Relaxed point defects in Ga2O3 (C2/m)

Each is one defect in a periodic cell, named by the atoms that it adds and removes. Nearby atoms may have rearranged, and its site needn't be the most stable one. Unless it was free, the lattice is the bulk crystal's, which may come from another functional.

F in place of one O atom (FGa32O47, charge +1), loosely relaxed in r2SCAN:
80
Lattice="7.5162 1.5195 -5.6376 -6.1277 7.5977 -0.0024 4.7393 7.5977 5.6424" pbc="T T T"
O 3.431 6.086 -5.289
Ga 5.298 3.05 -4.595
Ga 5.314 6.082 -4.594
O 7.213 3.056 -4.236
O 1.088 7.577 -4.239
Ga 2.019 9.116 -4.183
Ga 8.235 4.569 -3.966
Ga 2.113 6.062 -3.971
O 4.961 1.524 -3.439
O 4.941 4.565 -3.434
O 4.941 7.609 -3.433
F 2.535 9.117 -2.308
O 2.578 3.031 -2.217
O 2.557 6.081 -2.188
O 8.712 7.601 -2.191
O 2.561 12.147 -2.187
Ga 5.429 4.554 -1.666
Ga -0.685 6.074 -1.657
Ga 5.439 7.59 -1.664
Ga -0.705 9.113 -1.669
Ga 5.442 10.635 -1.664
O 0.303 4.548 -1.376
O 6.429 6.072 -1.367
O 0.327 7.607 -1.4
O 6.435 9.112 -1.379
O 0.322 10.625 -1.404
O 6.434 12.152 -1.373
Ga 2.218 1.518 -1.069
Ga 2.208 4.528 -1.048
Ga 8.339 6.095 -1.036
Ga 8.343 9.125 -1.042
Ga 2.171 7.496 -0.942
Ga 2.167 10.736 -0.941
O 4.096 4.553 -0.355
O -2.02 6.084 -0.352
O 4.063 7.614 -0.39
O -2.026 9.116 -0.357
O 4.065 10.619 -0.386
O 10.238 9.119 -0.347
O 4.095 13.671 -0.343
O -4.072 7.596 0.327
O 2.025 9.118 0.28
O 8.166 10.637 0.346
O 2.04 3.024 0.353
O 2.033 6.038 0.383
O 8.168 7.601 0.354
O 2.035 12.185 0.39
Ga -2.186 7.598 1.042
Ga 3.936 9.117 1.028
Ga -2.204 10.627 1.049
Ga 3.927 6.056 1.059
Ga 3.935 12.17 1.07
Ga 3.91 15.193 1.052
O -0.298 4.556 1.39
O 5.824 6.089 1.373
O -0.276 7.597 1.353
O 5.832 9.116 1.36
O -0.286 10.633 1.352
O 5.839 12.153 1.372
Ga 0.692 6.071 1.689
Ga 6.834 7.602 1.659
Ga 0.712 9.118 1.653
Ga 6.832 10.631 1.654
Ga 0.679 12.166 1.68
O 3.575 4.544 2.217
O 3.549 7.601 2.176
O -2.575 9.104 2.205
O 3.567 10.627 2.19
O 3.569 13.682 2.218
O 1.192 9.117 3.422
O 1.186 12.153 3.436
O 1.193 15.194 3.424
Ga 4.027 7.596 3.949
Ga 4.04 10.627 3.974
Ga -2.08 12.156 3.991
O 5.038 9.105 4.27
O -1.087 13.685 4.272
Ga 0.825 10.634 4.59
Ga 0.836 13.672 4.574
O 2.708 10.635 5.286

F in place of one O atom (FGa32O47, charge +1), loosely relaxed in HSE06:
80
Lattice="7.5162 1.5195 -5.6376 -6.1277 7.5977 -0.0024 4.7393 7.5977 5.6424" pbc="T T T"
O 3.428 6.084 -5.279
Ga 5.298 3.05 -4.596
Ga 5.316 6.081 -4.595
O 7.218 3.052 -4.241
O 1.092 7.58 -4.243
Ga 2.019 9.115 -4.19
Ga 8.233 4.564 -3.96
Ga 2.111 6.068 -3.965
O 4.979 1.524 -3.438
O 4.957 4.563 -3.434
O 4.96 7.606 -3.434
F 2.539 9.117 -2.318
O 2.562 3.032 -2.218
O 2.543 6.081 -2.184
O 8.694 7.604 -2.194
O 2.544 12.15 -2.18
Ga 5.431 4.559 -1.666
Ga -0.682 6.074 -1.659
Ga 5.439 7.592 -1.666
Ga -0.695 9.118 -1.668
Ga 5.442 10.639 -1.668
O 0.299 4.548 -1.376
O 6.425 6.076 -1.365
O 0.323 7.606 -1.397
O 6.424 9.115 -1.379
O 0.32 10.633 -1.399
O 6.426 12.154 -1.373
Ga 2.216 1.519 -1.073
Ga 2.208 4.527 -1.048
Ga 8.337 6.104 -1.036
Ga 8.336 9.126 -1.043
Ga 2.166 7.492 -0.934
Ga 2.166 10.738 -0.932
O 4.099 4.553 -0.357
O -2.02 6.082 -0.364
O 4.062 7.616 -0.396
O -2.022 9.111 -0.366
O 10.236 9.119 -0.354
O 4.068 10.618 -0.395
O 4.097 13.669 -0.348
O -4.073 7.596 0.324
O 2.023 9.117 0.289
O 2.036 3.026 0.361
O 2.033 6.043 0.393
O 8.163 7.604 0.363
O 8.162 10.634 0.354
O 2.032 12.183 0.395
Ga -2.181 7.592 1.04
Ga 3.943 9.12 1.026
Ga -2.2 10.623 1.046
Ga 3.909 15.193 1.05
Ga 3.934 6.056 1.061
Ga 3.941 12.171 1.07
O -0.292 4.55 1.39
O 5.83 6.085 1.375
O -0.27 7.596 1.355
O 5.839 9.116 1.363
O -0.281 10.633 1.353
O 5.846 12.157 1.376
Ga 0.685 6.068 1.69
Ga 6.829 7.6 1.66
Ga 0.708 9.118 1.656
Ga 6.828 10.633 1.655
Ga 0.676 12.162 1.683
O 3.591 4.543 2.213
O 3.565 7.603 2.174
O -2.555 9.101 2.2
O 3.584 10.629 2.19
O 3.585 13.681 2.217
O 1.176 9.117 3.422
O 1.167 12.149 3.437
O 1.173 15.191 3.425
Ga 4.027 7.597 3.947
Ga 4.04 10.628 3.973
Ga -2.081 12.156 3.989
O 5.033 9.106 4.268
O -1.097 13.685 4.27
Ga 0.819 10.632 4.593
Ga 0.83 13.667 4.573
O 2.708 10.636 5.279

F in place of one O atom (FGa32O47, atomic moments summing to 0.7 μB), loosely relaxed in HSE06:
80
Lattice="7.5162 1.5195 -5.6376 -6.1277 7.5977 -0.0024 4.7393 7.5977 5.6424" pbc="T T T"
O 3.427 6.085 -5.29
Ga 5.297 3.047 -4.603
Ga 5.316 6.078 -4.603
O 7.217 3.052 -4.252
O 1.092 7.582 -4.254
Ga 2.023 9.116 -4.2
Ga 8.235 4.562 -3.97
Ga 2.112 6.07 -3.972
O 4.975 1.523 -3.444
O 4.956 4.561 -3.442
O 4.964 7.604 -3.447
F 2.564 9.116 -2.325
O 2.56 3.029 -2.225
O 2.545 6.078 -2.189
O 8.691 7.603 -2.202
O 2.549 12.151 -2.189
Ga 5.431 4.558 -1.674
Ga -0.684 6.077 -1.667
Ga 5.435 7.594 -1.676
Ga -0.692 9.117 -1.676
Ga 5.436 10.636 -1.676
O 0.298 4.549 -1.383
O 6.423 6.077 -1.374
O 0.327 7.605 -1.402
O 6.424 9.115 -1.384
O 0.323 10.632 -1.406
O 6.424 12.151 -1.379
Ga 2.217 1.515 -1.085
Ga 2.208 4.523 -1.058
Ga 8.335 9.125 -1.054
Ga 8.336 6.101 -1.048
Ga 2.171 7.491 -0.94
Ga 2.169 10.739 -0.939
O 4.098 4.552 -0.364
O -2.022 6.079 -0.371
O 4.067 7.611 -0.397
O -2.023 9.112 -0.375
O 10.232 9.118 -0.363
O 4.07 10.619 -0.393
O 4.093 13.67 -0.353
O 2.039 3.023 0.35
O -4.072 7.594 0.311
O 2.024 9.117 0.281
O 8.163 10.633 0.345
O 2.035 6.043 0.381
O 8.165 7.601 0.351
O 2.035 12.179 0.385
Ga -2.182 7.592 1.032
Ga 3.942 9.118 1.02
Ga -2.198 10.623 1.039
Ga 3.91 15.195 1.044
Ga 3.935 6.053 1.056
Ga 3.943 12.171 1.067
O -0.282 10.63 1.348
O -0.292 4.548 1.379
O 5.832 6.082 1.368
O -0.273 7.592 1.35
O 5.838 9.115 1.356
O 5.846 12.158 1.37
Ga 6.83 7.599 1.646
Ga 0.709 9.114 1.647
Ga 6.83 10.632 1.647
Ga 0.686 6.065 1.678
Ga 0.678 12.158 1.672
O 3.592 4.542 2.207
O 3.567 7.599 2.168
O -2.552 9.101 2.19
O 3.584 10.628 2.184
O 3.582 13.682 2.208
O 1.173 9.117 3.417
O 1.164 12.149 3.429
O 1.171 15.188 3.411
Ga 4.027 7.596 3.941
Ga 4.039 10.628 3.968
Ga -2.084 12.153 3.984
O 5.033 9.105 4.261
O -1.098 13.682 4.263
Ga 0.817 10.633 4.583
Ga 0.829 13.667 4.562
O 2.704 10.634 5.272
